Relaxed structures from a DFT study of the (20-27)[1-210] symmetric tilt grain boundary in hcp Ru

They can include metastable forms and reference structures, such as a clean host or a free molecule. Learned potentials proposed many of the starting structures, and made any amorphous part.

One form of the boundary (Ru108), relaxed in r2SCAN:
108
Lattice="2.7041 0 0 -1.3521 18.4768 0 0 0 29.4793" pbc="T T T"
Ru 0 11.298 0.587
Ru 1.352 3.172 0.703
Ru 1.352 15.775 0.665
Ru 0 7.554 0.802
Ru 1.352 13.32 1.731
Ru 0 5.154 1.797
Ru 0 17.727 1.95
Ru 1.352 9.574 2.047
Ru 0 1.502 2.104
Ru 1.352 7.156 3.005
Ru 0 15.344 2.996
Ru 1.352 3.436 3.311
Ru 0 11.596 3.293
Ru 1.352 0.962 4.178
Ru 0 5.419 4.348
Ru 0 9.184 4.298
Ru 1.352 13.596 4.383
Ru 1.352 17.224 4.362
Ru 0 2.855 5.506
Ru 1.352 7.332 5.609
Ru 1.352 11.08 5.638
Ru 0 15.481 5.793
Ru 1.352 0.868 6.676
Ru 0 5.273 6.806
Ru 0 9.081 6.969
Ru 1.352 13.469 6.965
Ru 1.352 17.214 7.318
Ru 1.352 3.223 7.767
Ru 0 11.417 8
Ru 1.352 6.945 8.214
Ru 0 15.143 8.448
Ru 0 1.148 8.849
Ru 1.352 9.314 9.212
Ru 0 4.868 9.367
Ru 1.352 13.044 9.562
Ru 0 17.52 9.692
Ru 1.352 2.807 10.407
Ru 0 7.238 10.431
Ru 0 10.986 10.672
Ru 1.352 15.42 10.687
Ru 0 0.702 11.386
Ru 1.352 5.168 11.589
Ru 0 13.344 11.784
Ru 1.352 8.913 11.865
Ru 0 17.096 12.262
Ru 0 3.095 12.671
Ru 1.352 11.267 12.914
Ru 0 6.852 13.067
Ru 1.352 15.041 13.277
Ru 1.352 1.064 13.761
Ru 0 9.221 14.124
Ru 1.352 4.786 14.226
Ru 0 12.95 14.362
Ru 1.352 17.467 14.442
Ru 1.352 7.179 15.327
Ru 0 2.702 15.404
Ru 0 15.304 15.442
Ru 1.352 10.922 15.541
Ru 0 5.157 16.47
Ru 1.352 13.323 16.537
Ru 1.352 0.75 16.69
Ru 0 8.902 16.787
Ru 1.352 16.975 16.843
Ru 1.352 3.133 17.736
Ru 0 11.32 17.744
Ru 1.352 6.881 18.033
Ru 0 15.041 18.05
Ru 0 17.515 18.918
Ru 1.352 9.293 19.038
Ru 0 1.252 19.102
Ru 0 4.881 19.122
Ru 1.352 13.058 19.087
Ru 1.352 15.622 20.246
Ru 0 11.145 20.348
Ru 0 7.397 20.377
Ru 1.352 2.996 20.533
Ru 0 17.609 21.416
Ru 1.352 13.204 21.545
Ru 0 5.008 21.705
Ru 1.352 9.396 21.709
Ru 0 1.263 22.057
Ru 0 15.254 22.507
Ru 1.352 7.059 22.74
Ru 0 11.531 22.953
Ru 1.352 3.334 23.187
Ru 1.352 17.328 23.589
Ru 0 9.163 23.951
Ru 1.352 13.609 24.106
Ru 0 5.433 24.302
Ru 1.352 0.957 24.431
Ru 0 15.669 25.146
Ru 1.352 11.238 25.171
Ru 0 3.057 25.427
Ru 1.352 7.491 25.411
Ru 1.352 17.774 26.126
Ru 0 13.309 26.329
Ru 1.352 5.133 26.524
Ru 0 9.563 26.605
Ru 1.352 1.381 27.001
Ru 1.352 15.381 27.411
Ru 0 7.21 27.654
Ru 1.352 11.625 27.806
Ru 0 3.436 28.017
Ru 0 17.412 28.5
Ru 1.352 9.256 28.863
Ru 0 13.69 28.966
Ru 1.352 5.526 29.101
Ru 0 1.01 29.182

One form of the boundary (Ru106), relaxed in r2SCAN:
106
Lattice="2.7041 0 0 -1.3521 18.4768 0 0 0 28.9871" pbc="T T T"
Ru 2.028 7.796 0.099
Ru 2.028 3.981 0.804
Ru -0.676 18.006 0.801
Ru -0.676 14.252 1.114
Ru 0.676 9.826 1.176
Ru 0.676 6.114 1.82
Ru 2.028 1.612 1.961
Ru -0.676 11.895 2.235
Ru 0.676 16.326 2.272
Ru 2.028 8.158 2.794
Ru 0.676 3.695 3
Ru 0.676 13.962 3.388
Ru -0.676 18.412 3.416
Ru 0.676 10.227 3.819
Ru 2.028 5.786 4.052
Ru -0.676 16.03 4.48
Ru 2.028 2.06 4.59
Ru -0.676 12.275 4.872
Ru 0.676 7.879 5.07
Ru 0.676 4.173 5.58
Ru 0.676 18.184 5.648
Ru -0.676 9.866 6.038
Ru 0.676 14.368 6.028
Ru 2.028 6.216 6.674
Ru 0.676 1.816 6.891
Ru -0.676 16.48 7.037
Ru 0.676 11.975 7.085
Ru 0.676 4.437 8.138
Ru 0.676 8.067 8.068
Ru 0.676 18.466 8.236
Ru -0.676 13.959 8.275
Ru -0.676 10.262 8.53
Ru 2.028 2.436 9.191
Ru 2.028 6.227 9.455
Ru -0.676 16.474 9.524
Ru 0.676 12.083 9.637
Ru 0.676 0.453 10.445
Ru 0.676 14.538 10.495
Ru 2.028 8.658 10.58
Ru 0.676 4.195 10.741
Ru 0.676 6.657 11.749
Ru -0.676 12.606 11.697
Ru 0.676 16.933 11.652
Ru 2.028 2.187 11.87
Ru 0.676 10.413 12.192
Ru -0.676 14.915 12.766
Ru 2.028 4.589 12.97
Ru 0.676 0.168 13.077
Ru 2.028 8.343 13.309
Ru 0.676 12.821 13.843
Ru 0.676 2.54 14.138
Ru 0.676 16.582 14.215
Ru 0.676 6.296 14.462
Ru -0.676 10.681 14.593
Ru 2.028 0.471 15.294
Ru -0.676 14.496 15.298
Ru 2.028 4.224 15.608
Ru 0.676 8.651 15.67
Ru 0.676 12.363 16.314
Ru -0.676 16.865 16.454
Ru 2.028 6.581 16.728
Ru 0.676 2.151 16.766
Ru -0.676 10.319 17.287
Ru 0.676 14.782 17.493
Ru 2.028 0.065 17.91
Ru 0.676 4.515 17.881
Ru 0.676 8.249 18.312
Ru -0.676 12.691 18.545
Ru 2.028 2.447 18.973
Ru -0.676 16.417 19.083
Ru 2.028 6.201 19.365
Ru 0.676 10.598 19.563
Ru 0.676 0.293 20.141
Ru 0.676 14.304 20.074
Ru 0.676 4.108 20.522
Ru 2.028 8.611 20.531
Ru -0.676 12.261 21.168
Ru 0.676 16.661 21.385
Ru 2.028 1.997 21.53
Ru 0.676 6.502 21.579
Ru 0.676 10.41 22.562
Ru 0.676 14.039 22.631
Ru 0.676 0.011 22.729
Ru 2.028 4.518 22.769
Ru 2.028 8.215 23.024
Ru -0.676 16.041 23.684
Ru -0.676 12.25 23.949
Ru 2.028 2.003 24.018
Ru 0.676 6.394 24.13
Ru 0.676 18.024 24.939
Ru 0.676 3.938 24.989
Ru -0.676 9.819 25.074
Ru 0.676 14.282 25.235
Ru 0.676 1.544 26.146
Ru 2.028 5.871 26.19
Ru 0.676 11.82 26.242
Ru -0.676 16.29 26.364
Ru 0.676 8.064 26.686
Ru 2.028 3.562 27.259
Ru -0.676 13.887 27.464
Ru 0.676 18.309 27.57
Ru -0.676 10.133 27.802
Ru 0.676 5.656 28.336
Ru 0.676 15.937 28.632
Ru 0.676 1.895 28.709
Ru 0.676 12.181 28.956

One form of the boundary (Ru120), relaxed in r2SCAN:
120
Lattice="2.7041 0 0 -1.3521 18.4768 0 0 0 32.7665" pbc="T T T"
Ru -0.676 11.338 0.277
Ru 0.676 15.794 0.273
Ru 2.028 7.518 0.805
Ru 0.676 3.048 1.069
Ru 0.676 13.436 1.362
Ru -0.676 17.842 1.448
Ru 0.676 9.628 1.771
Ru 2.028 5.118 2.156
Ru -0.676 15.485 2.54
Ru 2.028 1.413 2.621
Ru -0.676 11.751 2.821
Ru 0.676 7.159 2.951
Ru 0.676 17.514 3.74
Ru 0.676 3.488 3.839
Ru -0.676 9.39 3.917
Ru 0.676 13.785 3.989
Ru 0.676 1.05 4.9
Ru 0.676 11.377 4.991
Ru 2.028 5.457 5.13
Ru -0.676 15.802 5.225
Ru 0.676 7.718 5.303
Ru 2.028 3.076 6.177
Ru -0.676 13.389 6.194
Ru -0.676 9.66 6.507
Ru 0.676 17.822 6.476
Ru 2.028 7.135 7.329
Ru 0.676 11.647 7.528
Ru 0.676 15.418 7.493
Ru 0.676 1.326 7.586
Ru 0.676 4.92 7.585
Ru 0.676 9.017 8.657
Ru -0.676 13.573 8.8
Ru -0.676 17.301 8.863
Ru 2.028 3.163 9.045
Ru 2.028 6.999 9.795
Ru 0.676 11.481 9.964
Ru 0.676 1.173 10.204
Ru 0.676 15.302 10.191
Ru 0.676 4.889 10.563
Ru -0.676 9.396 10.875
Ru 0.676 17.615 11.26
Ru -0.676 13.164 11.394
Ru 2.028 2.794 11.712
Ru 0.676 7.261 11.94
Ru 0.676 11.062 12.483
Ru -0.676 15.536 12.459
Ru 0.676 0.73 12.87
Ru 2.028 5.142 12.871
Ru 2.028 8.957 13.44
Ru 0.676 13.472 13.616
Ru 0.676 3.081 13.994
Ru 0.676 17.18 13.997
Ru 0.676 6.812 14.45
Ru -0.676 11.398 14.675
Ru -0.676 15.133 15.148
Ru 2.028 1.036 15.154
Ru 2.028 4.751 15.51
Ru 0.676 9.25 15.627
Ru 0.676 13.081 16.24
Ru -0.676 17.461 16.306
Ru 0.676 2.683 16.656
Ru 2.028 7.139 16.661
Ru -0.676 10.959 17.188
Ru 0.676 15.429 17.453
Ru 0.676 5.04 17.745
Ru 2.028 0.635 17.831
Ru 0.676 8.849 18.155
Ru -0.676 13.359 18.54
Ru 2.028 2.992 18.924
Ru -0.676 17.063 19.004
Ru 2.028 6.725 19.205
Ru 0.676 11.318 19.334
Ru 0.676 0.963 20.123
Ru 0.676 14.989 20.222
Ru 2.028 9.086 20.301
Ru 0.676 4.692 20.372
Ru 0.676 17.427 21.283
Ru 0.676 7.099 21.375
Ru -0.676 13.02 21.514
Ru 2.028 2.674 21.609
Ru 0.676 10.758 21.686
Ru 2.028 5.088 22.577
Ru -0.676 15.401 22.56
Ru 0.676 0.655 22.859
Ru 2.028 8.816 22.89
Ru -0.676 11.342 23.712
Ru 0.676 3.059 23.876
Ru 0.676 6.83 23.911
Ru 0.676 13.557 23.969
Ru 0.676 17.151 23.969
Ru 0.676 9.459 25.041
Ru 2.028 1.176 25.246
Ru 2.028 4.904 25.183
Ru -0.676 15.314 25.428
Ru -0.676 11.478 26.178
Ru 0.676 6.996 26.347
Ru 0.676 3.175 26.575
Ru 0.676 17.304 26.587
Ru 0.676 13.588 26.946
Ru 2.028 9.081 27.259
Ru 0.676 0.862 27.644
Ru 2.028 5.312 27.777
Ru -0.676 15.683 28.095
Ru 0.676 11.216 28.324
Ru 2.028 2.941 28.842
Ru 0.676 7.414 28.867
Ru -0.676 13.334 29.254
Ru 0.676 17.746 29.253
Ru -0.676 9.52 29.824
Ru 0.676 5.005 29.999
Ru 0.676 1.297 30.38
Ru 0.676 15.396 30.378
Ru 0.676 11.665 30.834
Ru 2.028 7.079 31.059
Ru 2.028 3.344 31.531
Ru -0.676 17.441 31.537
Ru -0.676 13.726 31.893
Ru 0.676 9.227 32.01
Ru 0.676 5.396 32.624
Ru 2.028 1.016 32.689

The cleaved cell (Ru106, net moment 2.3 μB), relaxed in r2SCAN:
106
Lattice="2.7041 0 0 -1.3521 18.4768 0 0 0 41.9871" pbc="T T F"
Ru -0.675 14.71 7.04
Ru 2.029 0.424 7.314
Ru 0.677 4.749 7.373
Ru 0.677 8.548 7.863
Ru 0.677 12.691 7.954
Ru 2.029 2.793 8.299
Ru -0.675 16.898 8.257
Ru -0.675 10.635 8.594
Ru 2.029 6.429 8.765
Ru 0.677 14.804 9.272
Ru 0.677 0.726 9.444
Ru 0.677 4.358 9.871
Ru 2.029 8.664 10.035
Ru -0.675 12.701 10.266
Ru 0.677 17.144 10.497
Ru 2.029 2.342 10.967
Ru 0.677 6.69 11.052
Ru 0.677 10.569 11.223
Ru -0.675 15.042 11.557
Ru 0.677 0.28 12.044
Ru 2.029 4.672 12.152
Ru 2.029 8.431 12.562
Ru 0.677 12.913 12.552
Ru 0.677 16.666 13.081
Ru 0.677 2.619 13.228
Ru -0.675 10.827 13.598
Ru 0.677 6.383 13.654
Ru -0.675 14.574 14.126
Ru 2.029 0.541 14.29
Ru 2.029 4.304 14.745
Ru 0.677 8.771 14.795
Ru 0.677 12.495 15.169
Ru -0.675 16.943 15.357
Ru 0.677 2.216 15.816
Ru 2.029 6.688 15.882
Ru -0.675 10.451 16.31
Ru 0.677 14.876 16.352
Ru 2.029 0.125 16.89
Ru 0.677 4.587 16.977
Ru 0.677 8.372 17.414
Ru -0.675 12.799 17.426
Ru 2.029 2.517 18.025
Ru -0.675 16.518 18.009
Ru 2.029 6.294 18.475
Ru 0.677 10.716 18.572
Ru 0.677 14.413 18.934
Ru 0.677 0.381 19.153
Ru 0.677 4.195 19.605
Ru 2.029 8.721 19.66
Ru -0.675 12.423 20.084
Ru 0.677 16.788 20.33
Ru 2.029 2.075 20.581
Ru 0.677 6.548 20.683
Ru 0.677 10.466 21.376
Ru 0.677 14.254 21.472
Ru 0.677 0.146 21.752
Ru 2.029 4.511 21.878
Ru 2.029 8.214 22.147
Ru -0.675 16.195 22.633
Ru -0.675 12.479 22.757
Ru 2.029 2.114 23.125
Ru 0.677 6.348 23.222
Ru -0.675 10.121 23.72
Ru 0.677 18.116 23.97
Ru 0.677 14.427 24.094
Ru 0.677 4.012 24.234
Ru 0.677 11.986 25.008
Ru 0.677 8.227 25.118
Ru 0.677 1.57 25.255
Ru -0.675 16.344 25.339
Ru 2.029 6.011 25.459
Ru -0.675 13.918 26.31
Ru -0.675 10.185 26.374
Ru 2.029 3.588 26.485
Ru 0.677 18.286 26.62
Ru 2.029 7.769 27.359
Ru 0.677 15.863 27.574
Ru 0.677 5.523 27.694
Ru 0.677 12.128 27.698
Ru 0.677 1.787 27.843
Ru 0.677 9.672 28.631
Ru -0.675 17.826 28.834
Ru -0.675 14.076 28.961
Ru 2.029 3.744 29.099
Ru -0.675 11.637 29.932
Ru 2.029 7.952 30.05
Ru 2.029 1.287 30.071
Ru 0.677 5.763 30.228
Ru 0.677 16.051 30.229
Ru 0.677 13.615 31.198
Ru 0.677 3.261 31.295
Ru 0.677 9.802 31.341
Ru -0.675 18.037 31.506
Ru 2.029 5.201 32.33
Ru -0.675 15.586 32.44
Ru 0.677 7.415 32.494
Ru -0.675 11.832 32.566
Ru 2.029 1.561 32.722
Ru -0.675 9.455 33.543
Ru 0.677 13.862 33.849
Ru 0.677 17.639 33.784
Ru 0.677 3.739 33.983
Ru 2.029 6.063 34.519
Ru 0.677 11.39 34.652
Ru 0.677 1.149 34.793
Ru -0.675 15.771 34.947

The cleaved cell (Ru106, net moment 1 μB), relaxed in r2SCAN with forces of up to 0.11 eV/Å left:
106
Lattice="2.7041 0 0 -1.3521 18.4768 0 0 0 41.9871" pbc="T T F"
Ru -0.675 14.75 6.408
Ru 0.677 4.776 6.766
Ru 0.677 8.57 7.245
Ru 0.677 12.721 7.388
Ru -0.675 16.9 7.744
Ru 2.029 2.811 7.777
Ru -0.675 10.674 7.971
Ru 2.029 6.463 8.148
Ru 0.677 14.906 8.625
Ru 0.677 0.773 8.775
Ru 0.677 4.391 9.262
Ru 2.029 8.704 9.414
Ru -0.675 12.716 9.656
Ru 0.677 17.184 9.907
Ru 2.029 2.351 10.343
Ru 0.677 6.728 10.441
Ru 0.677 10.61 10.614
Ru -0.675 15.067 10.949
Ru 0.677 0.318 11.419
Ru 2.029 4.691 11.521
Ru 2.029 8.458 11.944
Ru 0.677 12.951 11.94
Ru 0.677 16.693 12.47
Ru 0.677 2.654 12.618
Ru 0.677 6.407 13.043
Ru -0.675 10.854 12.988
Ru -0.675 14.605 13.516
Ru 2.029 0.567 13.664
Ru 2.029 4.333 14.127
Ru 0.677 8.796 14.177
Ru 0.677 12.522 14.556
Ru -0.675 16.974 14.745
Ru 0.677 2.247 15.201
Ru 2.029 6.718 15.272
Ru -0.675 10.476 15.693
Ru 0.677 14.905 15.735
Ru 2.029 0.158 16.271
Ru 0.677 4.616 16.368
Ru 0.677 8.396 16.802
Ru -0.675 12.825 16.811
Ru 2.029 2.545 17.409
Ru -0.675 16.548 17.392
Ru 2.029 6.316 17.858
Ru 0.677 10.74 17.956
Ru 0.677 14.446 18.313
Ru 0.677 0.411 18.539
Ru 0.677 4.219 18.997
Ru 2.029 8.737 19.055
Ru -0.675 12.445 19.46
Ru 0.677 16.828 19.711
Ru 2.029 2.101 19.97
Ru 0.677 6.565 20.073
Ru 0.677 10.484 20.742
Ru 0.677 14.298 20.839
Ru 0.677 0.187 21.147
Ru 2.029 4.508 21.267
Ru 2.029 8.218 21.554
Ru -0.675 16.234 22.014
Ru -0.675 12.521 22.117
Ru 2.029 2.141 22.53
Ru 0.677 6.333 22.605
Ru -0.675 10.165 23.068
Ru 0.677 18.154 23.365
Ru 0.677 14.466 23.457
Ru 0.677 4.028 23.684
Ru 0.677 8.236 24.432
Ru 0.677 12.022 24.355
Ru 0.677 1.604 24.672
Ru -0.675 16.376 24.719
Ru 2.029 6.011 24.854
Ru -0.675 10.207 25.701
Ru -0.675 13.944 25.67
Ru 2.029 3.633 25.945
Ru 0.677 18.312 26.02
Ru 2.029 7.795 26.657
Ru 0.677 15.879 26.947
Ru 0.677 12.135 27.027
Ru 0.677 5.574 27.182
Ru 0.677 1.801 27.27
Ru 0.677 9.668 27.926
Ru -0.675 17.83 28.23
Ru -0.675 14.069 28.314
Ru 2.029 3.747 28.579
Ru -0.675 11.62 29.245
Ru 2.029 7.871 29.313
Ru 2.029 1.295 29.488
Ru 0.677 16.026 29.597
Ru 0.677 5.648 29.788
Ru 0.677 13.569 30.531
Ru 0.677 9.788 30.594
Ru 0.677 3.241 30.806
Ru -0.675 17.962 30.867
Ru 0.677 7.415 31.628
Ru -0.675 15.501 31.805
Ru -0.675 11.791 31.868
Ru 2.029 5.214 32.031
Ru 2.029 1.477 32.158
Ru -0.675 9.324 32.835
Ru 0.677 17.486 33.104
Ru 0.677 13.72 33.195
Ru 0.677 3.385 33.36
Ru 2.029 6.97 33.836
Ru 0.677 11.255 33.937
Ru 0.677 0.902 34.334
Ru -0.675 15.704 34.367
Ru 0.677 17.584 35.579

The cleaved cell (Ru106, net moment 1.2 μB), relaxed in r2SCAN under constraints:
106
Lattice="2.7041 0 0 -1.3521 18.4768 0 0 0 41.9871" pbc="T T F"
Ru 2.028 2.559 6.398
Ru -0.676 16.626 6.396
Ru 2.028 6.312 6.779
Ru 0.676 0.577 7.354
Ru 0.676 14.648 7.391
Ru 0.676 4.32 7.723
Ru 2.028 8.726 7.94
Ru -0.676 12.559 8.447
Ru 0.676 16.936 8.511
Ru 2.028 2.174 8.875
Ru 0.676 6.695 8.892
Ru 0.676 10.472 9.335
Ru -0.676 14.884 9.587
Ru 0.676 0.151 9.996
Ru 2.028 4.567 9.991
Ru 2.028 8.359 10.44
Ru 0.676 12.795 10.628
Ru 0.676 2.514 11.121
Ru 0.676 16.543 11.126
Ru 0.676 6.27 11.475
Ru -0.676 10.74 11.659
Ru 2.028 0.433 12.244
Ru -0.676 14.468 12.198
Ru 2.028 4.206 12.604
Ru 0.676 8.653 12.686
Ru 0.676 12.363 13.276
Ru -0.676 16.865 13.416
Ru 0.676 2.151 13.728
Ru 2.028 6.581 13.691
Ru -0.676 10.319 14.249
Ru 0.676 14.782 14.455
Ru 0.676 4.515 14.844
Ru 2.028 0.065 14.872
Ru 0.676 8.249 15.275
Ru -0.676 12.691 15.507
Ru 2.028 2.447 15.936
Ru -0.676 16.417 16.045
Ru 2.028 6.201 16.328
Ru 0.676 10.598 16.525
Ru 0.676 14.304 17.036
Ru 0.676 0.293 17.103
Ru 0.676 4.108 17.484
Ru 2.028 8.611 17.494
Ru -0.676 12.261 18.13
Ru 0.676 16.661 18.347
Ru 2.028 1.997 18.492
Ru 0.676 6.502 18.541
Ru 0.676 10.41 19.524
Ru 0.676 14.039 19.594
Ru 0.676 0.011 19.691
Ru 2.028 4.518 19.731
Ru 2.028 8.215 19.986
Ru -0.676 16.041 20.647
Ru -0.676 12.25 20.911
Ru 2.028 2.003 20.98
Ru 0.676 6.394 21.093
Ru 0.676 18.024 21.901
Ru 0.676 3.938 21.951
Ru -0.676 9.819 22.036
Ru 0.676 14.282 22.197
Ru 0.676 1.544 23.108
Ru 2.028 5.871 23.152
Ru 0.676 11.82 23.204
Ru -0.676 16.29 23.326
Ru 0.676 8.064 23.648
Ru 2.028 3.562 24.221
Ru -0.676 13.887 24.426
Ru 0.676 18.309 24.532
Ru -0.676 10.133 24.764
Ru 0.676 5.656 25.299
Ru 0.676 15.937 25.594
Ru 0.676 1.895 25.671
Ru 0.676 12.181 25.918
Ru 2.028 7.796 26.048
Ru -0.676 18.006 26.75
Ru 2.028 3.981 26.753
Ru 0.676 9.826 27.126
Ru -0.676 14.252 27.064
Ru 0.676 6.105 27.775
Ru 2.028 1.606 27.9
Ru -0.676 11.896 28.211
Ru 0.676 16.317 28.234
Ru 2.028 8.165 28.738
Ru 0.676 3.66 28.93
Ru 0.676 13.963 29.329
Ru -0.676 18.397 29.38
Ru 0.676 10.229 29.78
Ru 2.028 5.803 29.983
Ru 2.028 1.996 30.531
Ru -0.676 16.038 30.487
Ru -0.676 12.297 30.855
Ru 0.676 7.856 31.001
Ru 0.676 4.167 31.454
Ru 0.676 18.088 31.616
Ru -0.676 9.917 32.039
Ru 0.676 14.367 31.954
Ru 2.028 6.124 32.626
Ru 0.676 1.805 32.819
Ru 0.676 12.021 33.139
Ru -0.676 16.469 33.116
Ru 0.676 8.297 33.523
Ru 0.676 3.978 33.851
Ru 0.676 18.469 34.083
Ru -0.676 14.032 34.173
Ru -0.676 10.363 34.57
Ru 0.676 12.341 35.591

The cleaved cell (Ru106, net moment 0.1 μB), relaxed in r2SCAN under constraints:
106
Lattice="2.7041 0 0 -1.3521 18.4768 0 0 0 41.9871" pbc="T T F"
Ru -0.676 16.582 6.382
Ru 0.676 14.628 7.419
Ru 0.676 0.504 7.497
Ru 0.676 4.286 7.887
Ru 2.028 8.747 7.978
Ru -0.676 12.541 8.459
Ru 0.676 16.958 8.49
Ru 2.028 2.265 8.799
Ru 0.676 6.733 8.858
Ru 0.676 10.466 9.373
Ru -0.676 14.868 9.598
Ru 0.676 0.145 10.015
Ru 2.028 4.588 9.995
Ru 2.028 8.337 10.43
Ru 0.676 12.804 10.644
Ru 0.676 2.528 11.114
Ru 0.676 16.551 11.115
Ru 0.676 6.285 11.484
Ru -0.676 10.727 11.657
Ru 2.028 0.442 12.241
Ru -0.676 14.471 12.205
Ru 2.028 4.199 12.584
Ru 0.676 8.657 12.696
Ru 0.676 12.363 13.277
Ru -0.676 16.865 13.417
Ru 0.676 2.151 13.729
Ru 2.028 6.581 13.692
Ru -0.676 10.319 14.251
Ru 0.676 14.782 14.456
Ru 0.676 4.515 14.845
Ru 2.028 0.065 14.873
Ru 0.676 8.249 15.276
Ru -0.676 12.691 15.508
Ru 2.028 2.447 15.937
Ru -0.676 16.417 16.047
Ru 2.028 6.201 16.329
Ru 0.676 10.598 16.527
Ru 0.676 14.304 17.037
Ru 0.676 0.293 17.105
Ru 0.676 4.108 17.485
Ru 2.028 8.611 17.495
Ru -0.676 12.261 18.131
Ru 0.676 16.661 18.348
Ru 2.028 1.997 18.494
Ru 0.676 6.502 18.542
Ru 0.676 10.41 19.525
Ru 0.676 14.039 19.595
Ru 0.676 0.011 19.693
Ru 2.028 4.518 19.732
Ru 2.028 8.215 19.987
Ru -0.676 16.041 20.648
Ru -0.676 12.25 20.912
Ru 2.028 2.003 20.981
Ru 0.676 6.394 21.094
Ru 0.676 18.024 21.902
Ru 0.676 3.938 21.952
Ru -0.676 9.819 22.037
Ru 0.676 14.282 22.198
Ru 0.676 1.544 23.109
Ru 2.028 5.871 23.154
Ru 0.676 11.82 23.206
Ru -0.676 16.29 23.327
Ru 0.676 8.064 23.649
Ru 2.028 3.562 24.223
Ru -0.676 13.887 24.427
Ru 0.676 18.309 24.533
Ru -0.676 10.133 24.766
Ru 0.676 5.656 25.3
Ru 0.676 15.937 25.595
Ru 0.676 1.895 25.672
Ru 0.676 12.181 25.919
Ru 2.028 7.796 26.05
Ru 2.028 3.981 26.755
Ru -0.676 18.006 26.751
Ru 0.676 9.826 27.127
Ru -0.676 14.252 27.065
Ru 0.676 6.116 27.756
Ru 2.028 1.595 27.904
Ru -0.676 11.897 28.198
Ru 0.676 16.313 28.244
Ru 2.028 8.157 28.726
Ru 0.676 3.689 28.952
Ru 0.676 13.956 29.336
Ru -0.676 18.387 29.379
Ru 0.676 10.235 29.779
Ru 2.028 5.759 29.966
Ru 2.028 2.031 30.514
Ru -0.676 16.02 30.492
Ru -0.676 12.294 30.856
Ru 0.676 7.894 30.964
Ru 0.676 4.133 31.554
Ru 0.676 18.105 31.632
Ru -0.676 9.941 32.015
Ru 0.676 14.35 31.956
Ru 2.028 6.254 32.518
Ru 0.676 1.696 32.776
Ru -0.676 16.435 33.118
Ru 0.676 11.998 33.157
Ru 0.676 8.225 33.625
Ru 0.676 4.485 34.112
Ru 0.676 18.432 34.13
Ru -0.676 14.019 34.18
Ru -0.676 10.359 34.582
Ru 2.028 2.487 34.826
Ru 2.028 6.46 35.033
Ru 0.676 12.327 35.605
